Relaxed structures from a DFT study of an O vacancy near the interface of amorphous HfO2 on amorphous InGaZnO4

They can include metastable forms and reference structures, such as a clean host or a free molecule. Learned potentials proposed many of the starting structures, and made any amorphous part.

A periodic cell (Ga20Hf40In20O159Zn20, charge +1, net moment 1 μB), relaxed in r2SCAN:
259
Lattice="11 0 0 0 11 0 0 0 26.3517" pbc="T T T"
O 7.825 1.086 0.032
O 6.009 8.45 0.097
In 1.675 9.363 0.295
O 5.067 0.093 0.452
Ga 0.851 4.415 0.714
O 4.432 5.506 0.657
O 3.395 8.284 0.718
In 9.494 2.235 0.821
Zn 5.067 2.006 0.894
O 10.33 5.698 0.884
O 0.148 8.061 1.155
O 7.605 9.826 1.499
O 7.218 5.681 1.613
Zn 6.978 7.741 1.669
In 1.856 1.1 1.917
In 9.66 9.646 1.901
In 4.713 9.671 1.894
O 0.716 10.382 1.946
Zn 7.232 0.742 1.962
O 0.731 2.918 2.017
Zn 5.661 4.52 1.973
O 1.786 5.501 1.953
O 6.455 2.698 2.077
O 3.593 2.22 2.196
Ga 8.975 5.67 2.274
In 3.559 6.69 2.315
O 8.784 7.613 2.436
O 9.191 0.903 2.544
Ga 0.599 6.865 2.517
O 9.189 3.777 2.559
O 5.297 7.853 2.814
Zn 2.837 3.861 2.875
O 3.136 10.567 3.055
O 5.906 0.054 3.244
O 1.886 7.952 3.235
O 4.457 4.919 3.419
Zn 7.684 3.073 3.485
Zn 4.292 1.11 3.744
O 10.411 5.998 3.664
In 10.989 3.899 3.831
Ga 1.45 9.716 3.758
O 10.268 9.462 4.06
O 1.072 0.62 4.371
In 9.955 0.614 4.494
O 1.879 4.092 4.558
O 7.686 5.995 4.566
In 9.049 7.707 4.603
In 5.744 7.078 4.722
Ga 6.712 10.395 4.773
O 3.62 6.734 4.931
O 7.15 8.656 4.987
O 6.894 3.167 5.149
O 10.107 2.654 5.245
O 3.78 2.207 5.344
O 8.111 0.39 5.527
In 3.663 4.615 5.527
O 1.857 9.404 5.681
O 5.316 0.058 5.786
Ga 7.271 4.778 5.889
Zn 5.575 2.063 6.04
In 2.298 0.81 6.074
Ga 2.959 7.919 6.117
O 5.617 5.516 6.307
O 9.87 7.454 6.535
O 4.695 8.375 6.731
Zn 0.439 8.505 6.869
Ga 10.557 2.962 6.993
Ga 4.933 10.092 7.286
Ga 7.889 0.72 7.37
O 8.335 4.779 7.402
O 1.883 7.254 7.445
O 0.939 1.721 7.544
O 0.04 4.657 7.491
O 3.256 4.339 7.579
Ga 9.718 6 7.629
O 6.553 2.061 7.697
Zn 5.601 6.913 7.686
O 3.288 10.831 7.758
O 9.262 2.06 7.997
Zn 1.734 5.448 8.087
O 9.015 10.429 8.118
O 6.376 10.505 8.339
O 7.276 7.166 8.626
O 0.62 9.414 8.664
In 7.75 3.389 8.942
In 10.617 0.481 8.958
Zn 2.081 2.292 9.038
In 7.792 9.07 9.147
Ga 4.225 4.491 9.223
O 4.522 6.4 9.194
Ga 2.395 9.964 9.163
Zn 5.485 1.285 9.256
O 10.261 6.595 9.349
O 3.952 2.618 9.497
O 3.66 8.877 9.923
O 1.677 0.388 10.037
O 6.086 4.449 9.961
Ga 10.962 8.247 10.008
O 2.416 5.336 10.088
O 7.023 1.896 10.342
Ga 3.167 7.076 10.444
In 6.352 6.577 10.505
O 9.392 9.009 10.623
O 8.877 3.944 10.658
O 9.961 1.116 10.824
Ga 9.627 5.623 10.818
O 4.76 0.414 10.854
O 1.45 2.698 10.887
O 6.51 8.812 10.883
O 1.449 7.889 11.041
Ga 4.876 9.637 11.171
In 8.079 0.523 11.432
In 3.421 1.849 11.491
Ga 1.751 4.356 11.621
O 8.193 6.452 11.6
Zn 6.771 3.348 11.702
Zn 0.699 0.579 11.766
O 4.557 6.752 11.794
O 0.017 5.077 11.879
O 3.583 3.895 12.09
In 9.803 3.034 12.382
In 8.702 8.409 12.575
O 0.269 9.871 12.629
Ga 4.493 5.257 12.843
O 7.853 2.076 12.939
O 4.38 9.412 12.902
Ga 1.089 8.245 12.952
O 6.208 4.535 13.116
O 7.96 10.387 13.111
O 2.611 0.925 13.182
O 10.447 7.368 13.32
O 10.82 1.541 13.362
O 2.05 6.636 13.432
O 1.327 3.872 13.56
Zn 7.814 5.722 13.661
Zn 5.685 8.327 13.682
O 9.437 4.494 13.938
O 7.333 7.573 13.855
Hf 0.264 5.609 14.094
Zn 10.363 10.663 14.062
Zn 3.261 10.288 14.176
Hf 1.527 2.109 14.464
Hf 7.473 0.918 14.689
O 4.289 5.512 14.677
O 1.887 8.81 14.727
O 5.712 2.226 15.085
Hf 3.009 7.088 15.269
Hf 5.671 4.208 15.383
O 4.736 8.179 15.399
O 9.045 10.854 15.441
O 0.752 0.274 15.55
O 7.368 5.135 15.61
O 8.526 2.322 15.738
O 2.986 2.619 15.82
O 1.685 5.594 15.831
O 6.123 10.792 15.762
O 0.229 2.781 15.927
O 10.233 5.967 15.86
O 3.382 10.72 16.055
Hf 9.181 4.254 16.171
Hf 4.559 1.241 16.529
Hf 10.102 1.163 16.601
Hf 1.313 9.677 16.731
Hf 5.856 9.03 16.847
O 7.519 8.006 16.943
O 2.402 7.807 17.139
O 10.8 8.219 17.126
O 5.405 4.291 17.327
Hf 1.792 3.344 17.45
Hf 0.598 6.366 17.427
O 10.88 4.309 17.642
O 10.482 10.569 17.844
O 8.306 4.624 17.944
O 5.869 1.467 18.043
O 5.093 7.399 17.967
Hf 9.044 8.733 18.143
Hf 6.744 6.094 18.175
O 9.348 1.971 18.301
O 3.48 2.269 18.252
O 2.259 10.225 18.347
O 1.04 1.923 18.575
O 2.104 5.128 18.556
O 5.081 9.926 18.555
O 7.939 10.366 18.567
Hf 3.533 8.475 19.023
Hf 5.208 3.212 19.145
O 8.114 7.172 19.213
Hf 9.815 3.792 19.302
O 10.591 6.104 19.319
Hf 9.649 0.419 19.636
Hf 2.553 0.828 19.654
O 5.842 5.268 19.722
O 1.663 7.758 19.704
Hf 6.3 0.254 19.756
O 9.974 8.874 19.992
O 6.837 2.503 20.147
O 4.546 1.277 20.364
Hf 1.38 5.752 20.38
O 8.629 4.792 20.546
O 0.488 0.159 20.604
O 2.973 9.917 20.618
O 0.427 4.01 20.707
O 4.25 7.581 20.675
O 9.675 2.204 20.757
O 4.129 3.834 20.777
O 8.096 0.174 20.921
Hf 9.267 6.715 20.914
Hf 0.789 9.109 21.048
O 2.248 1.983 21.342
O 5.969 9.928 21.445
Hf 4.651 5.702 21.591
Hf 7.507 3.55 21.715
O 0.171 7.013 21.769
Hf 0.365 2.212 21.853
O 7.882 7.838 21.851
O 2.537 5.916 22.016
Hf 4.166 9.236 22.24
Hf 4.086 2.335 22.303
O 6.488 5.209 22.303
Hf 7.884 9.795 22.393
O 2.07 8.678 22.615
O 10.055 9.549 22.578
O 4.003 0.23 22.819
O 6.118 2.412 22.824
O 8.943 5.676 22.861
O 5.055 7.401 23.104
O 4.133 4.289 23.221
O 8.654 2.916 23.251
O 0.584 0.826 23.452
O 0.368 3.402 23.496
Hf 7.211 6.759 23.52
Hf 1.552 6.953 23.473
O 8.479 0.115 24.006
O 7.194 8.777 24.098
O 3.172 2.107 24.253
Hf 9.695 4.424 24.288
Hf 10.368 10.436 24.369
O 3.925 9.284 24.499
O 6.072 0.31 24.562
Hf 7.206 2.038 24.571
O 0.086 6.04 24.594
Hf 4.072 0.267 24.847
O 2.962 6.351 24.81
O 5.836 5.876 24.919
O 0.613 8.657 24.912
Hf 1.17 2.098 24.998
Hf 4.014 4.365 25.192
O 8.462 6.435 25.23
Hf 4.574 7.509 25.301
O 5.488 2.963 25.594
O 8.225 3.64 25.597
Hf 7.248 10.038 25.764
O 10.746 0.859 25.916
O 10.736 3.421 25.918
Hf 10.157 7.321 25.856
O 9.272 9.272 25.878
O 2.248 3.71 26.017
O 2.334 0.404 26.136
Zn 7.137 5.133 26.133

A periodic cell (Ga20Hf40In20O159Zn20, charge +2), relaxed in r2SCAN:
259
Lattice="11 0 0 0 11 0 0 0 26.3517" pbc="T T T"
O 7.822 1.087 0.045
O 5.995 8.461 0.111
In 1.67 9.362 0.299
O 5.065 0.101 0.464
Ga 0.853 4.414 0.72
O 4.428 5.457 0.69
O 3.389 8.283 0.721
In 9.495 2.227 0.819
Zn 5.074 2.012 0.891
O 10.343 5.703 0.902
O 0.145 8.067 1.169
O 7.606 9.818 1.511
O 7.217 5.668 1.621
Zn 6.977 7.729 1.662
In 1.87 1.1 1.881
In 9.659 9.639 1.903
In 4.715 9.662 1.889
Zn 7.224 0.732 1.969
O 0.736 2.908 2.022
Zn 5.664 4.502 1.991
O 1.787 5.492 1.973
O 0.715 10.39 1.966
O 6.444 2.679 2.11
O 3.596 2.224 2.2
Ga 8.976 5.661 2.278
In 3.559 6.683 2.293
O 8.779 7.602 2.446
Ga 0.594 6.861 2.524
O 9.182 0.905 2.556
O 9.195 3.771 2.566
O 5.291 7.84 2.812
Zn 2.847 3.865 2.876
O 3.133 10.571 3.058
O 1.883 7.947 3.249
O 5.904 0.033 3.257
Zn 7.698 3.057 3.49
O 4.472 4.917 3.454
Zn 4.298 1.109 3.729
O 10.412 5.988 3.676
In 10.996 3.89 3.828
Ga 1.458 9.716 3.756
O 10.252 9.454 4.072
O 1.06 0.593 4.418
In 9.949 0.6 4.491
O 1.883 4.069 4.565
O 7.688 5.965 4.572
In 9.039 7.691 4.604
In 5.742 7.026 4.696
Ga 6.708 10.362 4.778
O 3.623 6.729 4.951
O 7.133 8.62 5
O 10.116 2.636 5.244
O 6.909 3.138 5.159
O 3.775 2.164 5.355
O 8.114 0.357 5.532
In 3.653 4.615 5.535
O 1.867 9.398 5.697
O 5.328 0.038 5.804
Ga 7.271 4.752 5.896
Zn 5.58 2.04 6.032
In 2.31 0.772 6.08
Ga 2.967 7.912 6.134
O 5.618 5.489 6.312
O 9.866 7.429 6.533
O 4.687 8.368 6.768
Zn 0.439 8.469 6.856
Ga 10.567 2.937 6.99
Ga 4.939 10.08 7.305
Ga 7.884 0.699 7.37
O 8.338 4.756 7.406
O 1.878 7.229 7.443
O 0.945 1.693 7.538
O 0.041 4.631 7.496
O 3.252 4.316 7.577
Ga 9.719 5.976 7.629
O 6.558 2.047 7.698
Zn 5.604 6.895 7.679
O 3.29 10.829 7.765
O 9.271 2.036 7.993
Zn 1.732 5.427 8.095
O 9.015 10.412 8.116
O 6.389 10.497 8.344
O 7.277 7.148 8.618
O 0.616 9.391 8.641
In 7.758 3.367 8.944
In 10.613 0.454 8.963
Zn 2.091 2.247 9.049
In 7.795 9.048 9.14
Ga 4.227 4.479 9.22
O 4.517 6.383 9.183
Ga 2.386 9.947 9.161
Zn 5.487 1.28 9.259
O 10.255 6.581 9.344
O 3.957 2.611 9.499
O 6.093 4.438 9.944
O 3.657 8.867 9.911
O 1.632 0.369 10.002
Ga 10.958 8.234 9.996
O 2.407 5.323 10.082
O 7.021 1.881 10.349
Ga 3.162 7.064 10.433
In 6.347 6.569 10.501
O 9.394 9.009 10.608
O 8.858 3.939 10.669
O 4.721 0.395 10.822
O 9.963 1.114 10.814
Ga 9.617 5.619 10.821
O 1.477 2.674 10.897
O 6.506 8.808 10.86
O 1.447 7.89 11.024
Ga 4.873 9.624 11.169
In 8.098 0.546 11.454
In 3.458 1.869 11.516
Ga 1.752 4.344 11.624
O 8.19 6.463 11.589
Zn 6.796 3.372 11.698
Zn 0.714 0.604 11.766
O 4.551 6.756 11.773
O 0.011 5.057 11.868
O 3.594 3.911 12.085
In 9.809 3.056 12.408
In 8.713 8.417 12.57
O 0.27 9.88 12.612
Ga 4.497 5.277 12.846
O 7.863 2.094 12.944
Ga 1.094 8.255 12.945
O 4.395 9.421 12.904
O 6.212 4.555 13.104
O 7.921 10.384 13.095
O 2.62 0.932 13.179
O 10.454 7.37 13.296
O 10.831 1.551 13.353
O 2.055 6.647 13.421
O 1.332 3.879 13.556
Zn 7.811 5.736 13.673
Zn 5.716 8.377 13.716
O 9.44 4.513 13.941
O 7.349 7.59 13.855
Hf 0.273 5.62 14.098
Zn 10.398 10.671 14.069
Zn 3.271 10.294 14.181
Hf 1.537 2.116 14.474
Hf 7.473 0.93 14.695
O 4.295 5.532 14.675
O 1.889 8.823 14.717
O 5.714 2.238 15.085
Hf 3.014 7.109 15.268
Hf 5.667 4.22 15.392
O 4.742 8.201 15.41
O 9.055 10.868 15.42
O 0.758 0.286 15.547
O 7.367 5.141 15.608
O 8.527 2.333 15.74
O 2.993 2.638 15.821
O 1.688 5.614 15.823
O 6.128 10.801 15.765
O 0.233 2.791 15.924
O 10.237 5.978 15.858
O 3.38 10.738 16.056
Hf 9.182 4.268 16.177
Hf 4.563 1.253 16.534
Hf 10.102 1.175 16.601
Hf 1.314 9.688 16.738
O 7.521 8.007 16.95
Hf 5.864 9.043 16.867
O 2.404 7.822 17.136
O 10.803 8.228 17.129
O 5.405 4.302 17.332
Hf 0.601 6.376 17.429
Hf 1.794 3.354 17.456
O 10.88 4.319 17.642
O 10.483 10.579 17.838
O 8.306 4.638 17.947
O 5.872 1.477 18.047
O 5.095 7.411 17.975
Hf 9.047 8.738 18.149
Hf 6.746 6.106 18.187
O 9.349 1.979 18.3
O 3.482 2.278 18.253
O 2.259 10.235 18.352
O 1.042 1.933 18.578
O 2.104 5.139 18.556
O 5.079 9.939 18.566
O 7.936 10.371 18.564
Hf 3.533 8.483 19.029
Hf 5.21 3.22 19.15
O 8.114 7.184 19.225
Hf 9.816 3.8 19.305
O 10.592 6.115 19.322
Hf 9.651 0.423 19.637
Hf 2.554 0.838 19.658
O 5.843 5.276 19.73
O 1.663 7.766 19.706
Hf 6.301 0.264 19.762
O 9.977 8.893 19.995
O 6.837 2.51 20.153
O 4.547 1.287 20.368
Hf 1.38 5.759 20.383
O 0.488 0.17 20.609
O 8.631 4.799 20.551
O 2.969 9.926 20.624
O 0.426 4.017 20.71
O 4.25 7.591 20.681
O 9.674 2.21 20.756
O 4.127 3.843 20.78
O 8.099 0.175 20.924
Hf 9.268 6.72 20.92
Hf 0.79 9.117 21.053
O 2.248 1.992 21.347
O 5.969 9.938 21.454
Hf 4.652 5.71 21.593
Hf 7.507 3.558 21.72
O 0.171 7.02 21.774
Hf 0.364 2.216 21.852
O 7.885 7.844 21.863
O 2.538 5.921 22.021
Hf 4.164 9.248 22.239
Hf 4.086 2.346 22.305
O 6.487 5.217 22.312
Hf 7.881 9.801 22.4
O 2.069 8.682 22.622
O 10.054 9.554 22.587
O 4.003 0.244 22.823
O 6.12 2.418 22.832
O 8.943 5.68 22.869
O 5.052 7.411 23.109
O 4.135 4.297 23.225
O 8.657 2.919 23.253
O 0.581 0.831 23.456
O 0.369 3.406 23.5
Hf 7.215 6.761 23.527
Hf 1.554 6.956 23.476
O 8.478 0.119 24.017
O 7.19 8.779 24.111
O 3.173 2.118 24.265
Hf 9.696 4.426 24.291
Hf 10.37 10.439 24.372
O 3.922 9.299 24.497
O 6.074 0.312 24.572
Hf 7.211 2.038 24.571
O 0.088 6.043 24.602
Hf 4.076 0.279 24.848
O 2.966 6.36 24.827
O 5.832 5.887 24.934
O 0.611 8.66 24.921
Hf 1.167 2.109 24.994
Hf 4.013 4.365 25.197
O 8.463 6.436 25.244
Hf 4.576 7.528 25.277
O 5.494 2.968 25.599
O 8.226 3.639 25.603
Hf 7.25 10.039 25.771
O 10.754 0.863 25.928
O 10.734 3.426 25.926
Hf 10.159 7.321 25.862
O 9.275 9.276 25.891
O 2.245 3.711 26.024
O 2.336 0.398 26.142
Zn 7.13 5.125 26.137

A periodic cell (Ga20Hf40In20O159Zn20), relaxed in r2SCAN:
259
Lattice="11 0 0 0 11 0 0 0 26.3517" pbc="T T T"
O 7.872 1.081 0.056
O 6.051 8.446 0.125
In 1.714 9.368 0.245
O 5.178 0.123 0.469
O 4.376 5.758 0.451
Ga 0.882 4.396 0.704
O 3.43 8.317 0.68
In 9.518 2.228 0.874
O 10.396 5.671 0.892
Zn 5.232 2.062 0.976
O 0.197 8.031 1.124
O 7.644 9.835 1.548
Zn 6.976 7.575 1.625
O 7.192 5.509 1.667
In 4.822 9.622 1.834
In 1.881 1.096 1.929
In 9.702 9.609 1.874
O 0.734 10.359 1.87
O 0.77 2.903 1.979
O 1.842 5.428 1.984
Zn 7.265 0.657 2.065
O 3.671 2.194 2.194
Ga 9.001 5.589 2.232
In 3.634 6.659 2.22
O 6.641 2.501 2.301
O 8.79 7.525 2.33
Ga 0.65 6.832 2.471
O 9.244 3.746 2.591
O 9.235 0.973 2.699
Zn 6.16 4.273 2.798
O 5.348 7.81 2.81
Zn 2.951 3.827 2.86
O 3.193 10.499 2.865
O 1.976 7.893 3.139
O 5.855 10.933 3.402
O 4.513 4.923 3.453
Ga 1.595 9.679 3.611
Zn 4.223 0.995 3.729
O 10.464 6 3.657
Zn 8.171 2.53 3.798
In 0.109 3.908 3.772
O 10.337 9.37 3.955
O 1.227 0.704 4.132
O 7.66 6.038 4.512
In 9.124 7.667 4.532
In 10.202 0.454 4.638
O 1.995 4.013 4.552
In 5.762 7.231 4.783
Ga 6.852 10.418 4.832
O 6.795 3.239 5.028
O 3.64 6.823 4.954
O 7.283 8.684 4.981
O 10.032 2.811 5.168
O 8.203 0.644 5.311
O 3.758 1.797 5.413
In 3.645 4.796 5.538
O 2.033 9.482 5.471
Ga 7.243 4.818 5.81
Zn 5.469 2.147 6.078
Ga 2.963 8.027 6.125
In 2.052 0.707 6.171
O 5.977 0.069 6.338
O 5.649 5.593 6.312
O 9.869 7.675 6.516
O 0.021 10.959 6.571
O 4.771 8.42 6.692
Zn 0.377 8.942 6.832
Ga 10.028 3.496 6.856
Ga 7.744 0.901 7.153
O 8.471 4.788 7.242
O 0.025 4.919 7.399
O 1.806 7.494 7.431
O 3.254 4.524 7.55
Ga 4.902 10.082 7.473
Ga 9.707 6.271 7.637
O 6.464 2.198 7.73
Zn 5.554 6.925 7.746
O 3.173 10.649 7.727
O 9.153 2.206 7.817
Zn 1.732 5.646 8.064
O 8.57 10.646 8.213
In 10.503 0.623 8.57
O 7.279 7.176 8.637
O 0.549 9.565 8.859
Zn 1.879 2.073 9.02
In 7.694 3.443 8.982
O 5.822 10.352 9.011
In 7.611 9.124 9.236
Ga 4.124 4.463 9.256
O 4.518 6.39 9.259
Ga 2.362 9.928 9.254
Zn 5.45 1.331 9.411
O 10.228 6.741 9.374
O 3.842 2.582 9.454
O 6.044 4.42 9.993
O 3.657 8.845 9.976
O 2.376 5.374 10.07
Ga 10.884 8.388 10.13
O 7.103 1.919 10.327
O 2.127 0.341 10.361
O 9.063 3.961 10.476
Ga 3.152 7.098 10.535
O 9.995 1.042 10.586
In 6.321 6.53 10.552
O 9.245 9.061 10.669
Ga 9.651 5.67 10.783
O 1.335 2.677 10.885
O 6.479 8.69 11.043
O 1.4 7.898 11.076
Ga 4.914 9.76 11.103
O 5.027 0.591 11.261
In 8.184 0.514 11.375
In 3.342 1.766 11.5
Zn 0.617 0.555 11.6
Ga 1.709 4.329 11.57
O 8.176 6.374 11.609
Zn 6.635 3.187 11.768
O 0.018 5.132 11.874
O 4.53 6.694 11.874
O 3.539 3.87 12
In 9.834 3.082 12.303
In 8.575 8.384 12.599
O 0.234 9.884 12.571
O 4.248 9.352 12.792
O 7.91 2.077 12.897
Ga 4.426 5.167 12.869
Ga 1.055 8.275 12.97
O 6.148 4.453 13.123
O 7.951 10.41 13.071
O 10.818 1.536 13.247
O 2.687 0.982 13.325
O 10.394 7.396 13.317
O 2.015 6.653 13.439
O 1.303 3.887 13.543
Zn 5.52 8.172 13.494
Zn 7.781 5.669 13.636
O 7.205 7.502 13.835
O 9.431 4.481 13.911
Zn 10.343 10.691 14.005
Hf 0.238 5.627 14.075
Zn 3.299 10.283 14.149
Hf 1.479 2.112 14.444
Hf 7.445 0.908 14.643
O 4.24 5.464 14.694
O 1.848 8.822 14.729
O 5.678 2.218 15.084
Hf 2.977 7.089 15.26
O 4.71 8.152 15.327
Hf 5.657 4.195 15.396
O 9.017 10.847 15.396
O 0.711 0.285 15.53
O 7.363 5.107 15.584
O 8.474 2.308 15.722
O 6.107 10.794 15.745
O 2.928 2.596 15.845
O 1.654 5.595 15.823
O 10.203 5.965 15.848
O 0.153 2.78 15.921
O 3.382 10.676 16.059
Hf 9.18 4.233 16.157
Hf 4.531 1.227 16.527
Hf 10.05 1.149 16.578
Hf 1.312 9.697 16.717
Hf 5.819 9.011 16.774
O 7.504 8.033 16.93
O 2.385 7.82 17.129
O 10.784 8.232 17.111
O 5.408 4.298 17.34
Hf 0.573 6.376 17.408
Hf 1.77 3.344 17.455
O 10.872 4.321 17.639
O 10.48 10.582 17.832
O 8.303 4.632 17.93
O 5.075 7.394 17.933
O 5.854 1.468 18.038
Hf 9.035 8.752 18.135
Hf 6.735 6.104 18.174
O 9.341 1.982 18.292
O 3.472 2.277 18.264
O 2.254 10.249 18.346
O 2.099 5.138 18.542
O 5.099 9.918 18.523
O 1.03 1.952 18.617
O 7.959 10.401 18.565
Hf 3.539 8.494 19.017
Hf 5.209 3.213 19.149
O 8.106 7.192 19.206
Hf 9.81 3.796 19.293
O 10.584 6.128 19.304
Hf 9.659 0.431 19.636
Hf 6.304 0.249 19.743
Hf 2.553 0.841 19.671
O 5.838 5.293 19.721
O 1.668 7.779 19.698
O 9.975 8.908 19.979
O 6.841 2.516 20.154
O 4.556 1.278 20.37
Hf 1.379 5.77 20.356
O 8.627 4.801 20.537
O 0.502 0.173 20.606
O 2.991 9.932 20.616
O 0.42 4.035 20.705
O 4.262 7.603 20.666
O 9.682 2.216 20.756
O 4.156 3.836 20.788
O 8.101 0.181 20.921
Hf 9.26 6.721 20.908
Hf 0.792 9.128 21.036
O 2.261 2.001 21.367
O 5.977 9.934 21.445
Hf 4.667 5.726 21.595
Hf 7.521 3.559 21.725
O 0.163 7.034 21.747
Hf 0.373 2.249 21.862
O 7.898 7.85 21.86
O 2.541 5.933 21.98
Hf 4.113 2.342 22.315
O 6.51 5.221 22.294
Hf 4.178 9.237 22.255
Hf 7.892 9.8 22.398
O 2.076 8.699 22.605
O 10.061 9.572 22.574
O 4.022 0.238 22.838
O 6.148 2.432 22.864
O 8.96 5.68 22.862
O 5.086 7.407 23.096
O 4.148 4.304 23.213
O 8.693 2.929 23.253
Hf 1.535 6.97 23.442
O 0.605 0.839 23.453
O 0.395 3.42 23.506
Hf 7.243 6.752 23.554
O 8.503 0.146 24.009
O 7.243 8.787 24.123
O 3.243 2.132 24.285
Hf 9.694 4.447 24.328
Hf 10.389 10.449 24.371
O 3.952 9.289 24.514
O 6.109 0.331 24.568
Hf 7.292 2.022 24.573
O 0.094 6.051 24.599
O 2.959 6.366 24.702
Hf 4.111 0.264 24.866
O 5.884 5.866 24.89
O 0.606 8.667 24.89
Hf 1.196 2.098 25.001
Hf 4.016 4.388 25.18
O 8.482 6.378 25.267
Hf 4.578 7.453 25.329
O 8.251 3.624 25.616
O 5.571 3.086 25.704
Hf 7.265 10.056 25.793
O 10.775 0.856 25.919
O 10.753 3.401 25.919
Hf 10.154 7.315 25.86
O 9.29 9.286 25.904
O 2.272 3.724 26.008
O 2.37 0.422 26.123
Zn 6.913 4.903 26.217
